Relaxed crystal structures

NaCaNi2H6 (Fm-3m), relaxed in PBEsol:
{"group": "Fm-3m", "cell": {"a": 6.843}, "sites": [["Ca", "4a", 0, 0, 0], ["Na", "4b", 0.5, 0.5, 0.5], ["Ni", "8c", 0.25, 0.25, 0.25], ["H", "24d", 0, 0.25, 0.25]]}

NaCa3Ni4H12 (Im-3m), relaxed in r2SCAN:
{"group": "Im-3m", "cell": {"a": 6.944}, "sites": [["Na", "2a", 0, 0, 0], ["Ca", "6b", 0, 0.5, 0.5], ["Ni", "8c", 0.25, 0.25, 0.25], ["H", "24h", 0, 0.2515, 0.2515]]}

LiCa3Ni4H12 (Im-3m), relaxed in r2SCAN:
{"group": "Im-3m", "cell": {"a": 6.893}, "sites": [["Li", "2a", 0, 0, 0], ["Ca", "6b", 0, 0.5, 0.5], ["Ni", "8c", 0.25, 0.25, 0.25], ["H", "24h", 0, 0.2497, 0.2497]]}

CaMgNi2H6 (Fm-3m), relaxed in PBEsol:
{"group": "Fm-3m", "cell": {"a": 6.792}, "sites": [["Ca", "4a", 0, 0, 0], ["Mg", "4b", 0.5, 0.5, 0.5], ["Ni", "8c", 0.25, 0.25, 0.25], ["H", "24d", 0, 0.25, 0.25]]}

SrCaNi2H6 (Fm-3m), relaxed in PBEsol:
{"group": "Fm-3m", "cell": {"a": 7.108}, "sites": [["Ca", "4a", 0, 0, 0], ["Sr", "4b", 0.5, 0.5, 0.5], ["Ni", "8c", 0.25, 0.25, 0.25], ["H", "24d", 0, 0.25, 0.25]]}

LiCa2Ni3H9 (P-3m1), relaxed in PBEsol:
{"group": "P-3m1", "cell": {"a": 4.809, "c": 5.914}, "sites": [["Li", "1a", 0, 0, 0], ["Ca", "2d", "1/3", "2/3", 0.6778], ["Ni", "1b", 0, 0, 0.5], ["Ni", "2d", "1/3", "2/3", 0.1647], ["H", "3e", 0.5, 0, 0], ["H", "6i", 0.1671, 0.8329, 0.3336]]}
